Relaxed structures from a DFT study of N at the Σ13 (510)[001] symmetric tilt grain boundary in fcc Cu

They can include metastable forms and reference structures, such as a clean host or a free molecule. Learned potentials proposed many of the starting structures, and made any amorphous part.

A periodic cell (203 Cu and 1 N atoms), relaxed in r2SCAN with the first 36 atoms held:
204
Lattice="10.727 0 0 0 9.1162 0 0 0 24.288" pbc="T T T"
Cu 2.682 0.606 0
Cu 6.257 0.606 0
Cu 9.833 0.606 0
Cu 0.894 4.289 0
Cu 4.47 4.289 0
Cu 8.045 4.289 0
Cu 2.682 6.128 0
Cu 6.257 6.128 0
Cu 9.833 6.128 0
Cu 0.894 7.963 0
Cu 4.47 7.963 0
Cu 8.045 7.963 0
Cu 2.682 2.718 1.156
Cu 6.257 2.718 1.156
Cu 9.833 2.718 1.156
Cu 0.894 0.916 1.518
Cu 4.47 0.916 1.518
Cu 8.045 0.916 1.518
Cu 2.682 8.123 1.769
Cu 6.257 8.123 1.769
Cu 9.833 8.123 1.769
Cu 0.894 6.397 1.901
Cu 4.47 6.397 1.901
Cu 8.045 6.397 1.901
Cu 0.894 6.397 22.387
Cu 4.47 6.397 22.387
Cu 8.045 6.397 22.387
Cu 2.682 8.123 22.519
Cu 6.257 8.123 22.519
Cu 9.833 8.123 22.519
Cu 0.894 0.916 22.77
Cu 4.47 0.916 22.77
Cu 8.045 0.916 22.77
Cu 2.682 2.718 23.132
Cu 6.257 2.718 23.132
Cu 9.833 2.718 23.132
Cu 2.682 4.808 2.251
Cu 6.259 4.808 2.254
Cu 9.832 4.808 2.253
Cu 0.896 3.077 2.754
Cu 4.472 3.074 2.756
Cu 8.045 3.074 2.755
Cu 2.686 1.214 3.16
Cu 6.258 1.212 3.163
Cu 9.831 1.215 3.159
Cu 0.895 8.517 3.488
Cu 4.475 8.517 3.493
Cu 8.043 8.517 3.492
Cu 2.688 6.789 3.813
Cu 6.26 6.791 3.811
Cu 9.828 6.789 3.813
Cu 0.895 5.115 4.115
Cu 4.475 5.118 4.118
Cu 8.044 5.117 4.118
Cu 2.688 3.378 4.463
Cu 6.26 3.378 4.465
Cu 9.832 3.377 4.464
Cu 0.896 1.586 4.837
Cu 4.476 1.582 4.848
Cu 8.044 1.582 4.847
Cu 2.69 8.915 5.217
Cu 6.261 8.915 5.24
Cu 9.83 8.915 5.216
Cu 0.898 7.16 5.586
Cu 4.487 7.167 5.604
Cu 8.034 7.167 5.604
Cu 2.694 5.425 5.923
Cu 6.261 5.434 5.935
Cu 9.83 5.425 5.923
Cu 0.899 3.687 6.227
Cu 4.482 3.696 6.234
Cu 8.042 3.696 6.234
Cu 2.691 1.941 6.574
Cu 6.262 1.946 6.581
Cu 9.832 1.941 6.574
Cu 0.898 0.19 6.93
Cu 4.466 0.191 6.973
Cu 8.058 0.191 6.973
Cu 2.694 7.531 7.313
Cu 9.832 7.53 7.312
Cu 6.262 7.549 7.387
Cu 0.901 5.736 7.676
Cu 4.482 5.758 7.708
Cu 8.045 5.758 7.707
Cu 2.701 4 8.02
Cu 6.263 4.011 8.042
Cu 9.826 4 8.021
Cu 0.9 2.302 8.326
Cu 4.474 2.318 8.35
Cu 8.053 2.318 8.349
Cu 2.651 0.578 8.724
Cu 6.263 0.582 8.696
Cu 9.877 0.579 8.725
Cu 0.901 7.879 8.963
Cu 4.389 7.929 9.089
Cu 8.139 7.929 9.089
Cu 2.686 6.049 9.39
Cu 6.265 6.066 9.418
Cu 9.843 6.051 9.389
Cu 0.899 4.271 9.806
Cu 4.501 4.322 9.897
Cu 8.028 4.322 9.897
Cu 2.713 2.749 10.23
Cu 6.265 2.693 10.227
Cu 9.816 2.746 10.231
Cu 4.458 0.988 10.394
Cu 8.071 0.987 10.393
Cu 0.902 1.082 10.464
Cu 6.265 8.19 10.671
Cu 2.437 8.232 10.837
Cu 10.095 8.234 10.839
Cu 0.901 6.244 10.982
Cu 4.449 6.408 10.994
Cu 8.083 6.409 10.994
Cu 6.265 1.131 12.147
Cu 2.722 1.262 12.148
Cu 9.809 1.26 12.148
Cu 4.555 3.006 12.145
Cu 7.978 3 12.144
Cu 0.902 3.074 12.148
Cu 2.774 4.772 12.115
Cu 9.754 4.768 12.115
N 0.899 7.795 12.145
Cu 4.427 8.513 12.15
Cu 8.105 8.515 12.15
Cu 6.269 4.894 12.167
Cu 0.901 6.239 13.304
Cu 4.432 6.405 13.296
Cu 8.101 6.408 13.297
Cu 2.436 8.232 13.459
Cu 10.097 8.231 13.459
Cu 6.266 8.185 13.623
Cu 0.904 1.086 13.829
Cu 4.457 0.991 13.899
Cu 8.072 0.99 13.901
Cu 6.265 2.699 14.06
Cu 2.713 2.755 14.056
Cu 9.819 2.751 14.059
Cu 4.499 4.324 14.396
Cu 8.032 4.323 14.392
Cu 0.902 4.273 14.493
Cu 2.679 6.051 14.909
Cu 6.266 6.059 14.86
Cu 9.851 6.053 14.91
Cu 4.386 7.931 15.198
Cu 8.142 7.931 15.2
Cu 0.901 7.875 15.33
Cu 2.652 0.582 15.566
Cu 6.265 0.585 15.592
Cu 9.877 0.58 15.566
Cu 4.475 2.32 15.942
Cu 8.053 2.321 15.941
Cu 0.9 2.303 15.967
Cu 6.264 4.011 16.249
Cu 2.704 3.999 16.274
Cu 9.825 4 16.274
Cu 0.901 5.733 16.621
Cu 4.483 5.76 16.58
Cu 8.044 5.76 16.579
Cu 6.263 7.548 16.893
Cu 2.696 7.533 16.978
Cu 9.83 7.532 16.978
Cu 4.468 0.193 17.316
Cu 8.058 0.193 17.316
Cu 0.899 0.191 17.36
Cu 2.692 1.939 17.719
Cu 6.262 1.945 17.71
Cu 9.833 1.94 17.718
Cu 0.898 3.686 18.067
Cu 4.482 3.695 18.057
Cu 8.041 3.696 18.058
Cu 2.696 5.425 18.367
Cu 6.261 5.436 18.352
Cu 9.828 5.426 18.366
Cu 0.898 7.162 18.702
Cu 4.49 7.17 18.683
Cu 8.032 7.17 18.683
Cu 6.261 8.914 19.048
Cu 2.692 8.914 19.075
Cu 9.83 8.914 19.073
Cu 4.476 1.581 19.444
Cu 8.044 1.581 19.443
Cu 0.896 1.583 19.455
Cu 2.688 3.376 19.826
Cu 6.26 3.378 19.824
Cu 9.83 3.376 19.827
Cu 0.895 5.116 20.172
Cu 4.475 5.118 20.171
Cu 8.041 5.118 20.171
Cu 2.691 6.789 20.476
Cu 6.258 6.79 20.477
Cu 9.828 6.79 20.476
Cu 0.896 8.517 20.802
Cu 4.475 8.517 20.798
Cu 8.042 8.517 20.797
Cu 2.685 1.214 21.13
Cu 6.258 1.211 21.126
Cu 9.831 1.213 21.13
Cu 0.894 3.075 21.533
Cu 4.472 3.074 21.532
Cu 8.044 3.074 21.532
Cu 2.683 4.807 22.036
Cu 6.255 4.807 22.037
Cu 9.831 4.808 22.037

A periodic cell (204 Cu and 1 N atoms), relaxed in r2SCAN with the first 36 atoms held:
205
Lattice="10.727 0 0 0 9.1162 0 0 0 24.288" pbc="T T T"
Cu 2.682 0.606 0
Cu 6.257 0.606 0
Cu 9.833 0.606 0
Cu 0.894 4.289 0
Cu 4.47 4.289 0
Cu 8.045 4.289 0
Cu 2.682 6.128 0
Cu 6.257 6.128 0
Cu 9.833 6.128 0
Cu 0.894 7.963 0
Cu 4.47 7.963 0
Cu 8.045 7.963 0
Cu 2.682 2.718 1.156
Cu 6.257 2.718 1.156
Cu 9.833 2.718 1.156
Cu 0.894 0.916 1.518
Cu 4.47 0.916 1.518
Cu 8.045 0.916 1.518
Cu 2.682 8.123 1.769
Cu 6.257 8.123 1.769
Cu 9.833 8.123 1.769
Cu 0.894 6.397 1.901
Cu 4.47 6.397 1.901
Cu 8.045 6.397 1.901
Cu 0.894 6.397 22.387
Cu 4.47 6.397 22.387
Cu 8.045 6.397 22.387
Cu 2.682 8.123 22.519
Cu 6.257 8.123 22.519
Cu 9.833 8.123 22.519
Cu 0.894 0.916 22.77
Cu 4.47 0.916 22.77
Cu 8.045 0.916 22.77
Cu 2.682 2.718 23.132
Cu 6.257 2.718 23.132
Cu 9.833 2.718 23.132
Cu 2.683 4.809 2.238
Cu 6.256 4.809 2.239
Cu 9.834 4.809 2.239
Cu 0.897 3.077 2.742
Cu 4.47 3.074 2.745
Cu 8.045 3.077 2.742
Cu 9.835 1.209 3.147
Cu 2.684 1.21 3.15
Cu 6.257 1.21 3.151
Cu 0.897 8.509 3.481
Cu 4.471 8.51 3.483
Cu 8.045 8.509 3.481
Cu 2.684 6.781 3.801
Cu 6.257 6.781 3.801
Cu 9.834 6.781 3.801
Cu 0.897 5.111 4.103
Cu 4.471 5.11 4.103
Cu 8.046 5.111 4.103
Cu 2.686 3.374 4.441
Cu 6.258 3.374 4.441
Cu 9.836 3.374 4.438
Cu 0.898 1.577 4.816
Cu 4.472 1.575 4.826
Cu 8.047 1.577 4.816
Cu 2.688 8.903 5.205
Cu 6.258 8.902 5.205
Cu 9.836 8.908 5.198
Cu 4.473 7.149 5.585
Cu 0.901 7.15 5.578
Cu 8.046 7.15 5.578
Cu 2.689 5.411 5.907
Cu 6.259 5.411 5.908
Cu 9.837 5.41 5.908
Cu 0.897 3.678 6.205
Cu 4.474 3.683 6.21
Cu 8.051 3.679 6.204
Cu 2.686 1.938 6.539
Cu 6.263 1.938 6.538
Cu 9.837 1.94 6.535
Cu 0.902 0.184 6.917
Cu 4.475 0.175 6.934
Cu 8.047 0.184 6.917
Cu 2.689 7.511 7.311
Cu 6.261 7.51 7.311
Cu 9.838 7.522 7.288
Cu 0.903 5.72 7.666
Cu 4.476 5.728 7.686
Cu 8.047 5.72 7.666
Cu 2.676 3.984 8.005
Cu 6.276 3.983 8.005
Cu 9.839 3.979 8.014
Cu 0.898 2.305 8.317
Cu 4.477 2.299 8.309
Cu 8.055 2.305 8.318
Cu 2.688 0.572 8.646
Cu 6.265 0.572 8.647
Cu 9.84 0.578 8.634
Cu 0.9 7.883 8.977
Cu 4.477 7.868 9.014
Cu 8.054 7.883 8.977
Cu 9.838 6.041 9.328
Cu 2.663 6.019 9.396
Cu 6.289 6.018 9.396
Cu 4.479 4.282 9.781
Cu 0.874 4.289 9.882
Cu 8.08 4.287 9.884
Cu 2.672 2.682 10.19
Cu 6.283 2.682 10.192
Cu 9.842 2.668 10.208
Cu 0.9 0.959 10.361
Cu 4.477 0.984 10.365
Cu 8.057 0.96 10.361
Cu 2.681 8.171 10.632
Cu 6.274 8.171 10.632
Cu 9.841 8.2 10.615
Cu 0.82 6.385 10.984
Cu 4.477 6.374 11.004
Cu 8.131 6.383 10.983
Cu 2.556 4.766 11.878
Cu 6.396 4.757 11.88
Cu 2.674 1.15 12.133
Cu 9.844 1.129 12.145
Cu 6.282 1.15 12.133
Cu 4.478 2.927 12.117
Cu 0.859 2.955 12.137
Cu 8.1 2.952 12.137
Cu 4.479 8.536 12.139
Cu 8.055 8.496 12.15
Cu 0.901 8.495 12.15
Cu 9.842 4.823 12.291
N 4.475 4.888 12.377
Cu 0.937 6.397 13.308
Cu 8.02 6.397 13.308
Cu 4.482 6.509 13.409
Cu 2.689 8.236 13.687
Cu 6.27 8.24 13.688
Cu 9.842 8.187 13.67
Cu 0.894 0.98 13.923
Cu 4.478 0.996 13.919
Cu 8.065 0.981 13.922
Cu 2.671 2.68 14.081
Cu 6.287 2.68 14.077
Cu 9.844 2.711 14.057
Cu 0.905 4.305 14.4
Cu 4.481 4.314 14.395
Cu 8.054 4.305 14.398
Cu 9.842 6.029 14.883
Cu 2.671 6.077 14.963
Cu 6.289 6.08 14.966
Cu 0.9 7.904 15.312
Cu 4.479 7.946 15.345
Cu 8.058 7.905 15.312
Cu 9.841 0.594 15.643
Cu 2.683 0.61 15.661
Cu 6.272 0.613 15.662
Cu 0.895 2.329 15.964
Cu 4.477 2.343 15.953
Cu 8.06 2.331 15.963
Cu 2.686 4.001 16.262
Cu 6.27 4.001 16.262
Cu 9.841 3.998 16.268
Cu 0.888 5.735 16.612
Cu 4.477 5.739 16.606
Cu 8.068 5.736 16.613
Cu 2.684 7.546 17.003
Cu 6.271 7.546 17.004
Cu 9.841 7.529 16.98
Cu 0.895 0.206 17.373
Cu 4.477 0.225 17.384
Cu 8.056 0.206 17.374
Cu 9.839 1.959 17.746
Cu 2.685 1.964 17.755
Cu 6.266 1.965 17.756
Cu 0.9 3.694 18.08
Cu 4.475 3.696 18.076
Cu 8.051 3.695 18.081
Cu 2.685 5.426 18.371
Cu 6.266 5.425 18.371
Cu 9.84 5.421 18.375
Cu 0.895 7.164 18.709
Cu 4.475 7.167 18.704
Cu 8.055 7.163 18.709
Cu 2.683 8.921 19.093
Cu 6.264 8.921 19.094
Cu 9.837 8.918 19.087
Cu 0.894 1.591 19.475
Cu 4.472 1.597 19.479
Cu 8.051 1.593 19.475
Cu 2.685 3.389 19.849
Cu 6.259 3.389 19.849
Cu 9.836 3.384 19.851
Cu 0.896 5.12 20.182
Cu 4.473 5.122 20.179
Cu 8.048 5.119 20.183
Cu 2.685 6.787 20.485
Cu 6.26 6.787 20.485
Cu 9.835 6.786 20.486
Cu 0.895 8.516 20.808
Cu 4.471 8.517 20.806
Cu 8.048 8.516 20.808
Cu 2.682 1.217 21.141
Cu 6.26 1.218 21.141
Cu 9.834 1.215 21.142
Cu 0.895 3.084 21.548
Cu 4.47 3.087 21.549
Cu 8.045 3.083 21.548
Cu 2.681 4.812 22.05
Cu 6.258 4.813 22.051
Cu 9.832 4.811 22.05

A slab (204 Cu and 1 N atoms), relaxed in r2SCAN with the first 36 atoms held:
205
Lattice="10.727 0 0 0 9.1162 0 0 0 36.42" pbc="T T F"
Cu 0.897 6.409 17.013
Cu 4.473 6.409 17.013
Cu 8.048 6.409 17.013
Cu 2.685 8.138 17.146
Cu 6.261 8.138 17.146
Cu 9.836 8.138 17.146
Cu 0.897 0.931 17.391
Cu 4.473 0.931 17.391
Cu 8.048 0.931 17.391
Cu 2.685 2.721 17.74
Cu 6.261 2.721 17.74
Cu 9.836 2.721 17.74
Cu 2.685 0.624 18.911
Cu 6.261 0.624 18.911
Cu 9.836 0.624 18.911
Cu 0.897 4.307 18.859
Cu 4.473 4.307 18.859
Cu 8.048 4.307 18.859
Cu 2.685 6.146 18.915
Cu 6.261 6.146 18.915
Cu 9.836 6.146 18.915
Cu 0.897 7.982 18.912
Cu 4.473 7.982 18.912
Cu 8.048 7.982 18.912
Cu 2.685 2.747 20.052
Cu 6.261 2.747 20.052
Cu 9.836 2.747 20.052
Cu 0.897 0.942 20.418
Cu 4.473 0.942 20.418
Cu 8.048 0.942 20.418
Cu 2.685 8.139 20.676
Cu 6.261 8.139 20.676
Cu 9.836 8.139 20.676
Cu 0.897 6.412 20.809
Cu 4.473 6.412 20.809
Cu 8.048 6.412 20.809
Cu 0.904 8.67 6.485
Cu 4.479 8.671 6.486
Cu 8.056 8.67 6.486
Cu 2.692 1.257 6.796
Cu 6.268 1.257 6.796
Cu 9.843 1.256 6.796
Cu 0.904 2.99 7.111
Cu 4.48 2.99 7.111
Cu 8.055 2.99 7.112
Cu 2.692 4.73 7.429
Cu 6.268 4.731 7.429
Cu 9.843 4.731 7.429
Cu 0.904 6.48 7.714
Cu 4.479 6.48 7.714
Cu 8.055 6.479 7.714
Cu 2.691 8.207 8.064
Cu 6.267 8.207 8.063
Cu 9.843 8.207 8.063
Cu 0.904 0.901 8.485
Cu 4.48 0.902 8.485
Cu 8.056 0.902 8.485
Cu 2.692 2.664 8.822
Cu 6.268 2.664 8.822
Cu 9.843 2.664 8.822
Cu 0.905 4.416 9.138
Cu 4.48 4.416 9.138
Cu 8.056 4.417 9.139
Cu 2.692 6.153 9.473
Cu 6.268 6.153 9.474
Cu 9.844 6.153 9.474
Cu 0.904 7.899 9.84
Cu 4.48 7.899 9.84
Cu 8.056 7.899 9.839
Cu 2.692 0.541 10.215
Cu 6.268 0.541 10.214
Cu 9.844 0.541 10.214
Cu 0.904 2.306 10.575
Cu 4.48 2.306 10.575
Cu 8.055 2.306 10.574
Cu 2.692 4.05 10.914
Cu 6.268 4.05 10.914
Cu 9.844 4.05 10.914
Cu 0.904 5.787 11.241
Cu 4.479 5.787 11.241
Cu 8.055 5.787 11.241
Cu 2.691 7.537 11.582
Cu 6.267 7.537 11.582
Cu 9.842 7.537 11.583
Cu 0.903 0.186 11.957
Cu 4.478 0.187 11.957
Cu 8.054 0.187 11.956
Cu 2.69 1.95 12.334
Cu 6.266 1.95 12.333
Cu 9.841 1.949 12.333
Cu 0.902 3.704 12.684
Cu 4.477 3.704 12.684
Cu 8.053 3.704 12.684
Cu 2.689 5.445 13.007
Cu 6.264 5.445 13.007
Cu 9.841 5.445 13.007
Cu 0.901 7.18 13.333
Cu 4.477 7.18 13.333
Cu 8.052 7.18 13.334
Cu 2.688 8.924 13.687
Cu 6.264 8.924 13.687
Cu 9.84 8.924 13.687
Cu 0.899 1.592 14.065
Cu 4.476 1.592 14.065
Cu 8.052 1.592 14.064
Cu 2.688 3.386 14.448
Cu 6.264 3.386 14.447
Cu 9.839 3.386 14.447
Cu 0.899 5.128 14.801
Cu 4.476 5.128 14.801
Cu 8.051 5.128 14.799
Cu 2.687 6.804 15.111
Cu 6.262 6.803 15.112
Cu 9.838 6.804 15.112
Cu 0.899 8.531 15.427
Cu 4.474 8.531 15.427
Cu 8.05 8.532 15.427
Cu 2.686 1.221 15.744
Cu 6.262 1.221 15.745
Cu 9.837 1.221 15.745
Cu 0.898 3.086 16.151
Cu 4.474 3.085 16.151
Cu 8.049 3.086 16.15
Cu 2.685 4.819 16.663
Cu 6.261 4.819 16.666
Cu 9.835 4.82 16.667
Cu 2.685 4.826 21.162
Cu 6.258 4.825 21.164
Cu 9.837 4.825 21.164
Cu 0.899 3.093 21.658
Cu 4.472 3.093 21.658
Cu 8.049 3.091 21.658
Cu 2.686 1.234 22.058
Cu 6.261 1.236 22.055
Cu 9.837 1.236 22.053
Cu 0.902 8.54 22.386
Cu 4.47 8.54 22.386
Cu 8.049 8.541 22.381
Cu 2.686 6.807 22.716
Cu 6.26 6.806 22.712
Cu 9.838 6.806 22.712
Cu 0.902 5.128 23.022
Cu 4.471 5.128 23.022
Cu 8.049 5.13 23.016
Cu 2.686 3.387 23.365
Cu 6.261 3.389 23.362
Cu 9.839 3.389 23.361
Cu 0.899 1.599 23.742
Cu 4.474 1.599 23.742
Cu 8.051 1.595 23.741
Cu 2.688 8.934 24.125
Cu 6.26 8.934 24.111
Cu 9.843 8.934 24.11
Cu 0.902 7.186 24.482
Cu 4.475 7.185 24.481
Cu 8.052 7.187 24.473
Cu 2.689 5.439 24.822
Cu 6.261 5.441 24.812
Cu 9.843 5.44 24.812
Cu 0.903 3.703 25.14
Cu 4.475 3.703 25.14
Cu 8.052 3.702 25.126
Cu 2.689 1.959 25.484
Cu 6.261 1.958 25.475
Cu 9.844 1.958 25.476
Cu 8.053 0.198 25.846
Cu 0.902 0.202 25.857
Cu 4.476 0.2 25.857
Cu 2.689 7.533 26.232
Cu 6.264 7.545 26.216
Cu 9.844 7.545 26.216
Cu 0.901 5.79 26.578
Cu 4.479 5.791 26.577
Cu 8.054 5.79 26.56
Cu 2.69 4.055 26.94
Cu 6.272 4.054 26.913
Cu 9.834 4.053 26.913
Cu 8.053 2.317 27.235
Cu 0.898 2.326 27.255
Cu 4.484 2.325 27.255
Cu 2.69 0.561 27.589
Cu 6.265 0.565 27.595
Cu 9.842 0.567 27.596
Cu 0.898 7.898 27.944
Cu 4.482 7.897 27.943
Cu 8.055 7.904 27.925
Cu 6.282 6.098 28.348
Cu 9.827 6.096 28.347
Cu 2.689 6.077 28.4
Cu 0.873 4.383 28.681
Cu 4.508 4.386 28.68
Cu 8.053 4.374 28.682
Cu 6.292 2.636 28.961
Cu 9.813 2.638 28.96
Cu 2.693 2.725 29.033
Cu 8.053 0.894 29.291
Cu 0.836 0.908 29.363
Cu 4.545 0.9 29.363
Cu 6.293 8.259 29.614
Cu 9.818 8.26 29.614
N 2.69 0.972 29.748
Cu 2.689 8.198 29.709
Cu 0.866 6.542 29.945
Cu 4.513 6.546 29.946
Cu 8.055 6.549 29.939

A slab (204 Cu and 1 N atoms), relaxed in r2SCAN with the first 36 atoms held:
205
Lattice="10.727 0 0 0 9.1162 0 0 0 36.42" pbc="T T F"
Cu 0.897 6.409 17.013
Cu 4.473 6.409 17.013
Cu 8.048 6.409 17.013
Cu 2.685 8.138 17.146
Cu 6.261 8.138 17.146
Cu 9.836 8.138 17.146
Cu 0.897 0.931 17.391
Cu 4.473 0.931 17.391
Cu 8.048 0.931 17.391
Cu 2.685 2.721 17.74
Cu 6.261 2.721 17.74
Cu 9.836 2.721 17.74
Cu 2.685 0.624 18.911
Cu 6.261 0.624 18.911
Cu 9.836 0.624 18.911
Cu 0.897 4.307 18.859
Cu 4.473 4.307 18.859
Cu 8.048 4.307 18.859
Cu 2.685 6.146 18.915
Cu 6.261 6.146 18.915
Cu 9.836 6.146 18.915
Cu 0.897 7.982 18.912
Cu 4.473 7.982 18.912
Cu 8.048 7.982 18.912
Cu 2.685 2.747 20.052
Cu 6.261 2.747 20.052
Cu 9.836 2.747 20.052
Cu 0.897 0.942 20.418
Cu 4.473 0.942 20.418
Cu 8.048 0.942 20.418
Cu 2.685 8.139 20.676
Cu 6.261 8.139 20.676
Cu 9.836 8.139 20.676
Cu 0.897 6.412 20.809
Cu 4.473 6.412 20.809
Cu 8.048 6.412 20.809
Cu 0.875 8.647 6.491
Cu 8.081 8.648 6.491
Cu 4.478 8.77 6.476
Cu 2.633 1.246 6.795
Cu 6.322 1.248 6.795
Cu 9.843 1.238 6.8
Cu 4.478 2.886 7.003
N 4.478 4.771 6.976
Cu 0.859 2.98 7.118
Cu 8.099 2.978 7.118
Cu 2.62 4.723 7.355
Cu 6.335 4.713 7.355
Cu 9.84 4.738 7.431
Cu 4.481 6.555 7.604
Cu 0.882 6.481 7.728
Cu 8.071 6.481 7.728
Cu 2.684 8.217 8.064
Cu 6.272 8.221 8.066
Cu 9.841 8.199 8.093
Cu 0.891 0.888 8.497
Cu 4.477 0.907 8.484
Cu 8.066 0.89 8.497
Cu 2.677 2.65 8.822
Cu 6.278 2.649 8.823
Cu 9.843 2.653 8.842
Cu 0.9 4.415 9.129
Cu 4.478 4.411 9.126
Cu 8.055 4.413 9.129
Cu 9.839 6.146 9.497
Cu 2.687 6.152 9.466
Cu 6.269 6.152 9.466
Cu 4.478 7.889 9.815
Cu 0.905 7.894 9.853
Cu 8.051 7.896 9.853
Cu 2.689 0.539 10.221
Cu 6.267 0.541 10.222
Cu 9.842 0.536 10.234
Cu 0.903 2.305 10.582
Cu 4.476 2.304 10.569
Cu 8.051 2.305 10.583
Cu 9.841 4.048 10.917
Cu 2.691 4.05 10.906
Cu 6.263 4.05 10.906
Cu 0.907 5.782 11.244
Cu 4.477 5.782 11.235
Cu 8.046 5.781 11.245
Cu 2.696 7.531 11.579
Cu 6.258 7.531 11.578
Cu 9.84 7.532 11.593
Cu 0.903 0.184 11.964
Cu 4.476 0.183 11.951
Cu 8.049 0.184 11.964
Cu 2.689 1.951 12.336
Cu 6.263 1.951 12.335
Cu 9.839 1.95 12.34
Cu 0.903 3.702 12.688
Cu 4.476 3.7 12.677
Cu 8.048 3.702 12.688
Cu 2.688 5.442 13.01
Cu 6.263 5.442 13.01
Cu 9.839 5.441 13.009
Cu 0.902 7.177 13.335
Cu 4.475 7.176 13.335
Cu 8.049 7.178 13.334
Cu 2.691 8.921 13.684
Cu 6.259 8.921 13.685
Cu 9.838 8.923 13.69
Cu 0.899 1.591 14.067
Cu 4.475 1.59 14.064
Cu 8.05 1.591 14.068
Cu 2.689 3.384 14.446
Cu 6.259 3.384 14.446
Cu 9.838 3.385 14.45
Cu 0.898 5.128 14.803
Cu 4.474 5.125 14.797
Cu 8.05 5.127 14.802
Cu 2.687 6.803 15.112
Cu 6.261 6.803 15.113
Cu 9.837 6.803 15.112
Cu 0.9 8.532 15.426
Cu 4.474 8.531 15.428
Cu 8.047 8.532 15.426
Cu 2.686 1.22 15.744
Cu 6.261 1.22 15.744
Cu 9.837 1.221 15.745
Cu 0.899 3.086 16.15
Cu 8.047 3.085 16.149
Cu 4.473 3.086 16.153
Cu 2.685 4.819 16.665
Cu 6.26 4.819 16.664
Cu 9.836 4.819 16.668
Cu 2.685 4.826 21.164
Cu 6.26 4.826 21.164
Cu 9.836 4.826 21.162
Cu 0.898 3.093 21.658
Cu 4.473 3.093 21.657
Cu 8.049 3.093 21.658
Cu 2.685 1.238 22.055
Cu 6.261 1.238 22.055
Cu 9.837 1.238 22.055
Cu 0.897 8.541 22.383
Cu 4.473 8.541 22.383
Cu 8.049 8.541 22.383
Cu 2.684 6.807 22.714
Cu 6.261 6.807 22.714
Cu 9.836 6.807 22.714
Cu 0.897 5.13 23.021
Cu 4.473 5.13 23.022
Cu 8.049 5.13 23.021
Cu 2.685 3.393 23.366
Cu 6.262 3.393 23.366
Cu 9.837 3.393 23.364
Cu 0.898 1.601 23.742
Cu 4.474 1.601 23.741
Cu 8.05 1.601 23.742
Cu 2.687 8.938 24.113
Cu 6.263 8.938 24.113
Cu 9.838 8.938 24.113
Cu 0.899 7.186 24.48
Cu 4.475 7.186 24.48
Cu 8.051 7.186 24.48
Cu 2.687 5.442 24.822
Cu 6.263 5.442 24.822
Cu 9.839 5.441 24.823
Cu 0.9 3.707 25.139
Cu 4.476 3.707 25.139
Cu 8.052 3.707 25.139
Cu 2.688 1.966 25.476
Cu 6.264 1.966 25.476
Cu 9.84 1.966 25.476
Cu 0.9 0.204 25.846
Cu 4.476 0.204 25.845
Cu 8.051 0.203 25.846
Cu 2.688 7.545 26.219
Cu 6.265 7.545 26.219
Cu 9.84 7.545 26.22
Cu 0.9 5.792 26.583
Cu 4.476 5.791 26.582
Cu 8.052 5.792 26.583
Cu 2.688 4.057 26.928
Cu 6.264 4.057 26.928
Cu 9.839 4.057 26.929
Cu 0.901 2.325 27.253
Cu 4.476 2.325 27.253
Cu 8.052 2.325 27.253
Cu 2.688 0.57 27.579
Cu 6.263 0.57 27.579
Cu 9.839 0.57 27.578
Cu 0.9 7.915 27.934
Cu 4.476 7.915 27.934
Cu 8.051 7.915 27.934
Cu 2.687 6.1 28.362
Cu 6.262 6.1 28.362
Cu 9.838 6.1 28.362
Cu 0.899 4.377 28.699
Cu 4.475 4.377 28.698
Cu 8.051 4.377 28.699
Cu 2.688 2.634 28.968
Cu 6.264 2.634 28.968
Cu 9.839 2.634 28.968
Cu 0.9 0.897 29.285
Cu 4.476 0.897 29.285
Cu 8.051 0.897 29.285
Cu 2.687 8.278 29.612
Cu 6.263 8.278 29.612
Cu 9.839 8.278 29.612
Cu 0.899 6.572 29.936
Cu 4.475 6.571 29.936
Cu 8.051 6.572 29.936
